Relaxed structures: Im-3m Na(110) on P21212 Pd7Se4(010)

6 cells of Na(110) on 2 of Pd7Se4(010), with [1-1-1] along [100]; the film is strained by +3.7% and −3.6% in the plane and −0.2% along its normal. The learned potential PET-MAD placed the film on the substrate, for up to three pairs of terminations. DFT then relaxed up to 6 Å on each side of the interface, with the rest of the substrate held and the rest of the film rigid, and the same atoms of each slab alone.

The interface (Na24Pd42Se24), relaxed in r2SCAN+rVV10:
90
Lattice="0 6.9878 0 -10.6299 0 0 0 0 38.4" pbc="T T F"
Se -9.557 2.273 6.919
Se -4.242 2.273 6.919
Pd -7.953 4.08 7.266
Pd -2.638 4.08 7.266
Se -6.287 5.826 7.523
Se -0.972 5.826 7.523
Pd -7.973 0.608 7.658
Pd -2.658 0.608 7.658
Pd -6.066 2.535 8.48
Pd -0.751 2.535 8.48
Pd -9.896 4.812 8.977
Pd -4.581 4.812 8.977
Se -7.937 3.479 9.785
Se -2.622 3.479 9.785
Se -8.909 6.947 9.838
Se -3.594 6.947 9.838
Pd -6.268 6.966 9.848
Pd -0.953 6.966 9.848
Pd -9.81 2.156 10.692
Pd -4.495 2.156 10.692
Pd -6.178 4.384 11.181
Pd -0.863 4.384 11.181
Se -6.292 1.223 12.084
Se -0.977 1.223 12.084
Pd -7.938 6.382 12.144
Pd -2.623 6.382 12.144
Pd -8.007 2.888 12.638
Pd -2.692 2.888 12.638
Se -9.652 4.716 12.699
Se -4.338 4.716 12.699
Pd -9.768 0.884 13.6
Pd -4.454 0.884 13.6
Pd -6.107 5.668 14.113
Pd -0.792 5.668 14.113
Se -7.975 0 14.966
Se -2.66 0 14.966
Pd -9.691 3.494 14.966
Se -7.065 3.494 14.966
Pd -4.376 3.494 14.966
Se -1.75 3.494 14.966
Pd -6.107 1.32 15.819
Pd -0.792 1.32 15.819
Pd -9.742 6.084 16.324
Pd -4.455 6.081 16.303
Pd -2.673 4.087 17.212
Se -9.752 2.324 17.321
Se -4.408 2.326 17.273
Pd -8.015 4.053 17.281
Pd -2.61 0.662 17.703
Pd -7.956 0.669 17.801
Se -0.957 5.724 17.809
Se -6.339 5.754 17.771
Pd -6.219 2.686 18.914
Pd -1.014 2.739 18.886
Pd -4.41 4.88 19.079
Pd -9.697 4.905 19.25
Se -3.453 0.061 19.936
Pd -0.87 0.066 20.047
Pd -6.146 6.939 20.048
Se -8.784 0.097 20.175
Se -2.842 3.582 20.41
Se -7.948 3.67 20.442
Pd -9.876 2.16 20.867
Pd -4.518 1.877 21.066
Pd -5.7 4.205 21.332
Pd -0.76 4.469 21.292
Na -7.117 1.715 22.244
Na -1.929 1.784 22.265
Na -3.328 5.708 22.375
Na -7.438 5.722 22.596
Na -10.359 6.762 22.713
Na -9.857 3.338 23.396
Na -4.748 3.093 24.017
Na -1.218 5.258 25.485
Na -4.892 6.699 25.453
Na -8.48 0.671 25.678
Na -1.401 1.764 25.758
Na -7.87 4.161 25.811
Na -2.984 0.68 28.465
Na -6.528 1.845 28.465
Na -10.071 3.009 28.465
Na -2.984 4.174 28.465
Na -6.528 5.339 28.465
Na -10.071 6.503 28.465
Na -8.299 0.684 31.414
Na -1.212 1.849 31.414
Na -4.756 3.013 31.414
Na -8.299 4.178 31.414
Na -1.212 5.343 31.414
Na -4.756 6.507 31.414

The strained slab of Im-3m Na(110) alone (Na24), relaxed in r2SCAN+rVV10:
24
Lattice="0 6.9878 0 -10.6299 0 0 0 0 22.4" pbc="T T F"
Na -2.955 0.694 6.835
Na -6.503 1.868 6.814
Na -10.05 3.012 6.841
Na -2.954 4.181 6.81
Na -6.502 5.364 6.829
Na -10.045 6.513 6.834
Na -8.268 0.72 9.709
Na -1.192 1.871 9.719
Na -4.737 3.014 9.703
Na -8.288 4.214 9.712
Na -1.2 5.367 9.706
Na -4.731 6.502 9.716
Na -2.959 0.699 12.641
Na -6.502 1.863 12.641
Na -10.045 3.028 12.641
Na -2.959 4.193 12.641
Na -6.502 5.357 12.641
Na -10.045 6.522 12.641
Na -8.273 0.703 15.59
Na -1.187 1.867 15.59
Na -4.73 3.032 15.59
Na -8.273 4.197 15.59
Na -1.187 5.361 15.59
Na -4.73 6.526 15.59

The interface (Na24Pd42Se24), relaxed in r2SCAN+rVV10:
90
Lattice="0 6.9878 0 -10.6299 0 0 0 0 38.4" pbc="T T F"
Pd -10.037 1.115 6.69
Pd -4.722 1.115 6.69
Pd -6.101 5.773 7.141
Pd -0.786 5.773 7.141
Se -8.072 0.121 7.512
Se -2.757 0.121 7.512
Se -7.178 3.69 7.766
Se -1.863 3.69 7.766
Pd -9.871 3.623 7.963
Pd -4.556 3.623 7.963
Pd -6.389 1.47 8.715
Pd -1.075 1.47 8.715
Pd -9.697 6.243 9.117
Pd -4.382 6.243 9.117
Se -9.689 2.231 10.058
Se -4.375 2.231 10.058
Pd -7.97 4.105 10.106
Pd -2.655 4.105 10.106
Pd -7.964 0.619 10.712
Pd -2.649 0.619 10.712
Se -6.245 5.811 10.652
Se -0.93 5.811 10.652
Pd -6.166 2.591 11.6
Pd -0.851 2.591 11.6
Pd -9.838 4.814 12.081
Pd -4.523 4.814 12.081
Se -8.88 0 12.934
Pd -6.254 0 12.934
Se -3.565 0 12.934
Pd -0.939 0 12.934
Se -7.97 3.494 12.934
Se -2.655 3.494 12.934
Pd -9.838 2.174 13.787
Pd -4.523 2.174 13.787
Pd -6.176 4.378 14.299
Pd -0.861 4.378 14.299
Se -6.292 1.223 15.201
Se -0.977 1.223 15.201
Pd -7.938 6.382 15.262
Pd -2.623 6.382 15.262
Pd -8.007 2.888 15.755
Pd -2.692 2.888 15.755
Se -9.652 4.716 15.816
Se -4.338 4.716 15.816
Pd -9.767 0.862 16.719
Pd -4.462 0.874 16.721
Pd -6.117 5.641 17.247
Pd -0.803 5.62 17.267
Se -7.036 3.446 18.013
Se -1.666 3.382 17.993
Pd -4.345 3.472 18.021
Pd -9.664 3.462 18.055
Se -2.7 6.946 18.084
Se -7.971 6.98 18.074
Pd -0.774 1.252 18.941
Pd -6.075 1.357 18.959
Pd -9.768 6.068 19.483
Pd -4.578 6.132 19.486
Pd -2.647 4.304 20.125
Pd -7.984 4.088 20.335
Se -9.674 2.351 20.389
Se -4.272 2.448 20.36
Pd -2.676 0.632 20.819
Pd -7.95 0.694 20.784
Se -6.425 5.779 21.132
Se -0.997 5.803 21.125
Na -1.212 2.913 22.108
Na -5.212 0.894 22.49
Na -4.433 4.429 22.497
Na -9.137 5.859 22.545
Na -8.233 2.577 22.926
Na -1.851 6.842 23.524
Na -6.913 6.769 25.567
Na -3.277 2.225 25.737
Na -10.473 4.509 25.814
Na -10.255 1.069 25.937
Na -6.759 3.31 25.973
Na -3.517 5.659 26.12
Na -5.093 1.002 28.777
Na -8.636 2.167 28.777
Na -1.549 3.331 28.777
Na -5.093 4.496 28.777
Na -8.636 5.66 28.777
Na -1.549 6.825 28.777
Na -10.407 1.006 31.726
Na -3.321 2.171 31.726
Na -6.864 3.335 31.726
Na -10.407 4.5 31.726
Na -3.321 5.665 31.726
Na -6.864 6.829 31.726
